Relaxed structures from a DFT study of the reaction 2 As (top layer) → As2(g) + a dimer vacancy (desorption of a group V dimer) at the two atoms of one dimer (bare As and bare As) on clean Si(001)-2×1, strained by +3.0% in its plane, with its top layer of As

They can include metastable forms and reference structures, such as a clean host or a free molecule. Learned potentials proposed many of the starting structures, and made any amorphous part.

A slab (As16H32Si96), relaxed in r2SCAN+rVV10 with the first 64 atoms held:
144
Lattice="15.836 0 0 0 15.836 0 0 0 22.5" pbc="T T F"
H 1.98 0.826 6
H 5.939 0.826 6
H 9.898 0.826 6
H 13.857 0.826 6
H 1.98 3.134 6
H 5.939 3.134 6
H 9.898 3.134 6
H 13.857 3.134 6
H 1.98 4.785 6
H 5.939 4.785 6
H 9.898 4.785 6
H 13.857 4.785 6
H 1.98 7.093 6
H 5.939 7.093 6
H 9.898 7.093 6
H 13.857 7.093 6
H 1.98 8.743 6
H 5.939 8.743 6
H 9.898 8.743 6
H 13.857 8.743 6
H 1.98 11.052 6
H 5.939 11.052 6
H 9.898 11.052 6
H 13.857 11.052 6
H 1.98 12.703 6
H 5.939 12.703 6
H 9.898 12.703 6
H 13.857 12.703 6
H 1.98 15.011 6
H 5.939 15.011 6
H 9.898 15.011 6
H 13.857 15.011 6
Si 1.98 1.98 6.943
Si 5.939 1.98 6.943
Si 9.898 1.98 6.943
Si 13.857 1.98 6.943
Si 1.98 5.939 6.943
Si 5.939 5.939 6.943
Si 9.898 5.939 6.943
Si 13.857 5.939 6.943
Si 1.98 9.898 6.943
Si 5.939 9.898 6.943
Si 9.898 9.898 6.943
Si 13.857 9.898 6.943
Si 1.98 13.857 6.943
Si 5.939 13.857 6.943
Si 9.898 13.857 6.943
Si 13.857 13.857 6.943
Si 0 1.98 8.273
Si 3.959 1.98 8.273
Si 7.918 1.98 8.273
Si 11.877 1.98 8.273
Si 0 5.939 8.273
Si 3.959 5.939 8.273
Si 7.918 5.939 8.273
Si 11.877 5.939 8.273
Si 0 9.898 8.273
Si 3.959 9.898 8.273
Si 7.918 9.898 8.273
Si 11.877 9.898 8.273
Si 0 13.857 8.273
Si 3.959 13.857 8.273
Si 7.918 13.857 8.273
Si 11.877 13.857 8.273
Si 3.997 0 9.6
Si 7.88 0 9.601
Si 11.915 0.001 9.6
Si 15.798 0 9.601
Si 3.998 3.96 9.599
Si 7.88 3.958 9.6
Si 11.915 3.96 9.599
Si 15.798 3.959 9.6
Si 3.996 7.918 9.601
Si 7.879 7.918 9.601
Si 11.915 7.918 9.6
Si 15.798 7.919 9.601
Si 3.998 11.876 9.6
Si 7.88 11.877 9.601
Si 11.915 11.878 9.601
Si 15.798 11.877 9.601
Si 1.98 -0.001 10.819
Si 9.898 0 10.82
Si 1.98 3.959 10.82
Si 9.898 3.959 10.819
Si 1.979 7.919 10.819
Si 9.897 7.917 10.819
Si 1.98 11.877 10.819
Si 9.897 11.877 10.82
Si 5.939 0 11.04
Si 13.856 0.001 11.039
Si 5.939 3.959 11.038
Si 13.855 3.959 11.039
Si 5.937 7.917 11.04
Si 13.856 7.919 11.039
Si 5.939 11.877 11.039
Si 13.856 11.878 11.039
Si 1.98 1.979 12.075
Si 9.897 1.98 12.075
Si 1.979 5.939 12.075
Si 9.897 5.939 12.074
Si 1.979 9.897 12.076
Si 9.895 9.896 12.074
Si 1.979 13.855 12.075
Si 9.896 13.857 12.076
Si 5.939 1.98 12.428
Si 13.856 1.98 12.427
Si 5.938 5.937 12.429
Si 13.855 5.937 12.426
Si 5.937 9.897 12.429
Si 13.856 9.898 12.427
Si 5.939 13.855 12.429
Si 13.856 13.857 12.428
Si 0.183 1.982 13.563
Si 3.774 1.979 13.564
Si 8.104 1.98 13.566
Si 11.69 1.981 13.565
Si 0.184 5.937 13.563
Si 3.773 5.94 13.565
Si 8.103 5.939 13.565
Si 11.692 5.939 13.563
Si 0.183 9.896 13.565
Si 3.774 9.897 13.565
Si 8.102 9.897 13.564
Si 11.69 9.895 13.562
Si 0.185 13.856 13.565
Si 3.773 13.856 13.565
Si 8.102 13.856 13.565
Si 11.691 13.856 13.564
As 0.702 0.001 14.959
As 3.256 0.001 14.958
As 8.62 -0.001 14.959
As 11.173 0 14.957
As 0.702 3.959 14.957
As 3.257 3.958 14.959
As 8.621 3.96 14.96
As 11.175 3.961 14.959
As 0.701 7.918 14.958
As 3.255 7.918 14.959
As 8.62 7.916 14.959
As 11.176 7.916 14.957
As 0.703 11.875 14.96
As 3.257 11.875 14.96
As 8.62 11.876 14.959
As 11.174 11.876 14.96

A slab (As14H32Si96), relaxed in r2SCAN+rVV10 with the first 64 atoms held:
142
Lattice="15.836 0 0 0 15.836 0 0 0 22.5" pbc="T T F"
H 1.98 0.826 6
H 5.939 0.826 6
H 9.898 0.826 6
H 13.857 0.826 6
H 1.98 3.134 6
H 5.939 3.134 6
H 9.898 3.134 6
H 13.857 3.134 6
H 1.98 4.785 6
H 5.939 4.785 6
H 9.898 4.785 6
H 13.857 4.785 6
H 1.98 7.093 6
H 5.939 7.093 6
H 9.898 7.093 6
H 13.857 7.093 6
H 1.98 8.743 6
H 5.939 8.743 6
H 9.898 8.743 6
H 13.857 8.743 6
H 1.98 11.052 6
H 5.939 11.052 6
H 9.898 11.052 6
H 13.857 11.052 6
H 1.98 12.703 6
H 5.939 12.703 6
H 9.898 12.703 6
H 13.857 12.703 6
H 1.98 15.011 6
H 5.939 15.011 6
H 9.898 15.011 6
H 13.857 15.011 6
Si 1.98 1.98 6.943
Si 5.939 1.98 6.943
Si 9.898 1.98 6.943
Si 13.857 1.98 6.943
Si 1.98 5.939 6.943
Si 5.939 5.939 6.943
Si 9.898 5.939 6.943
Si 13.857 5.939 6.943
Si 1.98 9.898 6.943
Si 5.939 9.898 6.943
Si 9.898 9.898 6.943
Si 13.857 9.898 6.943
Si 1.98 13.857 6.943
Si 5.939 13.857 6.943
Si 9.898 13.857 6.943
Si 13.857 13.857 6.943
Si 0 1.98 8.273
Si 3.959 1.98 8.273
Si 7.918 1.98 8.273
Si 11.877 1.98 8.273
Si 0 5.939 8.273
Si 3.959 5.939 8.273
Si 7.918 5.939 8.273
Si 11.877 5.939 8.273
Si 0 9.898 8.273
Si 3.959 9.898 8.273
Si 7.918 9.898 8.273
Si 11.877 9.898 8.273
Si 0 13.857 8.273
Si 3.959 13.857 8.273
Si 7.918 13.857 8.273
Si 11.877 13.857 8.273
Si 3.995 0 9.598
Si 7.878 0 9.6
Si 11.917 0 9.6
Si 15.8 0 9.598
Si 3.99 3.954 9.589
Si 7.883 3.964 9.609
Si 11.912 3.964 9.609
Si 15.806 3.954 9.589
Si 3.999 7.918 9.602
Si 7.883 7.918 9.611
Si 11.913 7.918 9.61
Si 15.796 7.918 9.602
Si 3.989 11.882 9.589
Si 7.883 11.872 9.608
Si 11.912 11.872 9.609
Si 15.806 11.882 9.589
Si 1.979 0 10.818
Si 9.897 0 10.818
Si 1.98 3.955 10.814
Si 1.98 7.918 10.817
Si 9.899 7.918 10.844
Si 1.98 11.881 10.814
Si 9.897 3.994 10.854
Si 9.897 11.842 10.853
Si 5.935 0 11.036
Si 13.86 0 11.035
Si 5.926 3.946 11.019
Si 13.87 3.946 11.019
Si 5.937 7.918 11.044
Si 13.857 7.918 11.044
Si 5.926 11.89 11.02
Si 13.87 11.89 11.019
Si 1.98 1.979 12.073
Si 9.897 1.991 12.074
Si 1.979 5.935 12.068
Si 1.98 9.901 12.068
Si 9.896 13.845 12.074
Si 1.979 13.857 12.073
Si 9.898 5.984 12.163
Si 9.895 9.853 12.162
Si 5.932 1.979 12.424
Si 13.863 1.978 12.423
Si 5.915 5.914 12.409
Si 13.881 5.912 12.409
Si 5.915 9.922 12.409
Si 13.881 9.924 12.408
Si 5.932 13.857 12.424
Si 13.863 13.857 12.424
Si 0.188 1.978 13.565
Si 3.771 1.978 13.564
Si 8.096 1.963 13.559
Si 11.699 1.96 13.556
Si 11.771 5.84 13.555
Si 0.191 5.93 13.558
Si 3.768 5.931 13.558
Si 8.026 5.851 13.558
Si 0.192 9.905 13.559
Si 3.768 9.905 13.557
Si 8.024 9.982 13.56
Si 11.77 10.001 13.552
Si 0.188 13.858 13.565
Si 3.771 13.858 13.564
Si 8.096 13.872 13.559
Si 11.699 13.877 13.556
As 0.703 7.918 14.948
As 3.257 7.918 14.947
As 0.702 0 14.96
As 3.257 0 14.96
As 8.62 0 14.96
As 11.176 0 14.954
As 8.615 3.944 14.961
As 11.182 3.94 14.96
As 0.703 3.957 14.958
As 3.257 3.957 14.958
As 0.704 11.879 14.958
As 3.257 11.879 14.958
As 8.613 11.891 14.961
As 11.181 11.897 14.959

A slab (As14H32Si96), relaxed in r2SCAN+rVV10 with the first 64 atoms held:
142
Lattice="15.836 0 0 0 15.836 0 0 0 22.5" pbc="T T F"
H 1.98 0.826 6
H 5.939 0.826 6
H 9.898 0.826 6
H 13.857 0.826 6
H 1.98 3.134 6
H 5.939 3.134 6
H 9.898 3.134 6
H 13.857 3.134 6
H 1.98 4.785 6
H 5.939 4.785 6
H 9.898 4.785 6
H 13.857 4.785 6
H 1.98 7.093 6
H 5.939 7.093 6
H 9.898 7.093 6
H 13.857 7.093 6
H 1.98 8.743 6
H 5.939 8.743 6
H 9.898 8.743 6
H 13.857 8.743 6
H 1.98 11.052 6
H 5.939 11.052 6
H 9.898 11.052 6
H 13.857 11.052 6
H 1.98 12.703 6
H 5.939 12.703 6
H 9.898 12.703 6
H 13.857 12.703 6
H 1.98 15.011 6
H 5.939 15.011 6
H 9.898 15.011 6
H 13.857 15.011 6
Si 1.98 1.98 6.943
Si 5.939 1.98 6.943
Si 9.898 1.98 6.943
Si 13.857 1.98 6.943
Si 1.98 5.939 6.943
Si 5.939 5.939 6.943
Si 9.898 5.939 6.943
Si 13.857 5.939 6.943
Si 1.98 9.898 6.943
Si 5.939 9.898 6.943
Si 9.898 9.898 6.943
Si 13.857 9.898 6.943
Si 1.98 13.857 6.943
Si 5.939 13.857 6.943
Si 9.898 13.857 6.943
Si 13.857 13.857 6.943
Si 0 1.98 8.273
Si 3.959 1.98 8.273
Si 7.918 1.98 8.273
Si 11.877 1.98 8.273
Si 0 5.939 8.273
Si 3.959 5.939 8.273
Si 7.918 5.939 8.273
Si 11.877 5.939 8.273
Si 0 9.898 8.273
Si 3.959 9.898 8.273
Si 7.918 9.898 8.273
Si 11.877 9.898 8.273
Si 0 13.857 8.273
Si 3.959 13.857 8.273
Si 7.918 13.857 8.273
Si 11.877 13.857 8.273
Si 3.994 0 9.594
Si 7.873 0 9.591
Si 11.922 0 9.591
Si 15.802 0 9.594
Si 3.988 3.951 9.586
Si 7.884 3.964 9.609
Si 11.91 3.963 9.608
Si 15.808 3.952 9.585
Si 4.004 7.918 9.609
Si 7.89 7.918 9.621
Si 11.904 7.918 9.622
Si 15.791 7.918 9.609
Si 3.988 11.885 9.585
Si 7.885 11.872 9.608
Si 11.91 11.873 9.608
Si 15.808 11.885 9.586
Si 1.98 0 10.816
Si 9.898 0 10.791
Si 1.98 3.954 10.812
Si 1.979 7.918 10.819
Si 1.98 11.882 10.812
Si 9.898 3.996 10.857
Si 9.897 7.918 10.882
Si 9.898 11.839 10.857
Si 5.931 0 11.028
Si 13.865 0 11.027
Si 5.92 3.942 11.012
Si 13.874 3.941 11.012
Si 5.921 11.894 11.013
Si 13.875 11.895 11.012
Si 5.948 7.918 11.059
Si 13.847 7.918 11.059
Si 1.98 1.978 12.071
Si 9.898 1.977 12.054
Si 1.979 5.933 12.068
Si 1.98 9.903 12.068
Si 1.98 13.858 12.071
Si 9.897 13.858 12.055
Si 9.895 5.968 12.195
Si 9.894 9.869 12.193
Si 5.931 1.972 12.417
Si 13.864 1.972 12.416
Si 5.91 5.894 12.409
Si 13.886 5.894 12.409
Si 5.91 9.941 12.409
Si 13.886 9.942 12.408
Si 5.931 13.864 12.417
Si 13.864 13.864 12.417
Si 8.101 1.927 13.541
Si 11.695 1.926 13.541
Si 8.1 13.909 13.542
Si 11.695 13.91 13.541
Si 0.187 1.975 13.561
Si 3.772 1.975 13.561
Si 8.013 5.719 13.565
Si 11.78 5.712 13.559
Si 0.193 5.925 13.559
Si 3.766 5.925 13.559
Si 0.194 9.911 13.559
Si 3.766 9.911 13.56
Si 8.013 10.116 13.564
Si 11.78 10.124 13.558
Si 0.187 13.861 13.561
Si 3.772 13.861 13.561
As 8.614 0 14.947
As 11.18 0 14.948
As 0.702 7.918 14.945
As 3.254 7.918 14.945
As 0.702 0 14.958
As 3.257 0 14.958
As 8.608 3.841 14.962
As 11.184 3.84 14.963
As 0.703 3.952 14.958
As 3.256 3.952 14.959
As 0.703 11.884 14.959
As 3.256 11.884 14.958
As 8.607 11.994 14.963
As 11.183 11.996 14.963

A slab (As14H32Si96), relaxed in r2SCAN+rVV10 with the first 64 atoms held:
142
Lattice="15.836 0 0 0 15.836 0 0 0 22.5" pbc="T T F"
H 1.98 0.826 6
H 5.939 0.826 6
H 9.898 0.826 6
H 13.857 0.826 6
H 1.98 3.134 6
H 5.939 3.134 6
H 9.898 3.134 6
H 13.857 3.134 6
H 1.98 4.785 6
H 5.939 4.785 6
H 9.898 4.785 6
H 13.857 4.785 6
H 1.98 7.093 6
H 5.939 7.093 6
H 9.898 7.093 6
H 13.857 7.093 6
H 1.98 8.743 6
H 5.939 8.743 6
H 9.898 8.743 6
H 13.857 8.743 6
H 1.98 11.052 6
H 5.939 11.052 6
H 9.898 11.052 6
H 13.857 11.052 6
H 1.98 12.703 6
H 5.939 12.703 6
H 9.898 12.703 6
H 13.857 12.703 6
H 1.98 15.011 6
H 5.939 15.011 6
H 9.898 15.011 6
H 13.857 15.011 6
Si 1.98 1.98 6.943
Si 5.939 1.98 6.943
Si 9.898 1.98 6.943
Si 13.857 1.98 6.943
Si 1.98 5.939 6.943
Si 5.939 5.939 6.943
Si 9.898 5.939 6.943
Si 13.857 5.939 6.943
Si 1.98 9.898 6.943
Si 5.939 9.898 6.943
Si 9.898 9.898 6.943
Si 13.857 9.898 6.943
Si 1.98 13.857 6.943
Si 5.939 13.857 6.943
Si 9.898 13.857 6.943
Si 13.857 13.857 6.943
Si 0 1.98 8.273
Si 3.959 1.98 8.273
Si 7.918 1.98 8.273
Si 11.877 1.98 8.273
Si 0 5.939 8.273
Si 3.959 5.939 8.273
Si 7.918 5.939 8.273
Si 11.877 5.939 8.273
Si 0 9.898 8.273
Si 3.959 9.898 8.273
Si 7.918 9.898 8.273
Si 11.877 9.898 8.273
Si 0 13.857 8.273
Si 3.959 13.857 8.273
Si 7.918 13.857 8.273
Si 11.877 13.857 8.273
Si 3.993 0 9.593
Si 7.873 0 9.592
Si 11.922 0 9.592
Si 15.802 0 9.593
Si 3.994 3.952 9.588
Si 7.882 3.964 9.615
Si 11.904 3.965 9.607
Si 15.812 3.954 9.584
Si 4.003 7.917 9.607
Si 7.889 7.922 9.617
Si 11.908 7.914 9.617
Si 15.792 7.919 9.607
Si 3.983 11.882 9.584
Si 7.892 11.872 9.607
Si 11.912 11.871 9.618
Si 15.801 11.885 9.586
Si 1.979 0 10.815
Si 9.897 0 10.796
Si 1.983 3.955 10.812
Si 1.979 7.918 10.817
Si 1.976 11.881 10.812
Si 9.904 4 10.874
Si 9.899 7.918 10.868
Si 9.889 11.835 10.878
Si 5.929 0.009 11.026
Si 13.869 3.933 11.005
Si 5.921 3.956 11.022
Si 5.928 11.905 11.005
Si 13.875 11.879 11.022
Si 13.866 15.828 11.026
Si 5.946 7.888 11.051
Si 13.849 7.949 11.052
Si 1.984 1.978 12.07
Si 9.887 1.977 12.062
Si 1.984 5.934 12.067
Si 1.975 9.902 12.067
Si 1.975 13.858 12.07
Si 9.906 13.86 12.063
Si 9.751 5.997 12.212
Si 10.054 9.834 12.216
Si 5.936 1.98 12.415
Si 13.874 1.966 12.414
Si 5.971 5.89 12.438
Si 13.91 5.917 12.383
Si 5.884 9.919 12.382
Si 13.82 9.948 12.438
Si 5.92 13.871 12.414
Si 13.86 13.856 12.414
Si 11.734 5.524 13.328
Si 8.065 10.313 13.318
Si 11.704 1.887 13.53
Si 3.789 5.929 13.536
Si 0.168 9.908 13.534
Si 8.089 13.952 13.53
Si 0.193 1.973 13.563
Si 3.776 1.98 13.56
Si 8.096 1.974 13.554
Si 0.203 5.922 13.569
Si 3.756 9.915 13.568
Si 0.182 13.857 13.56
Si 3.764 13.863 13.564
Si 11.7 13.863 13.553
Si 7.988 6.03 13.781
Si 11.811 9.795 13.795
As 11.163 3.864 14.902
As 3.262 3.961 14.947
As 0.703 7.926 14.936
As 3.257 7.912 14.937
As 0.697 11.875 14.946
As 11.198 11.924 14.948
As 8.636 11.97 14.893
As 3.257 0.004 14.958
As 8.616 0.024 14.955
As 0.709 3.948 14.963
As 8.6 3.911 14.953
As 3.251 11.888 14.963
As 0.702 15.833 14.958
As 11.181 15.812 14.954
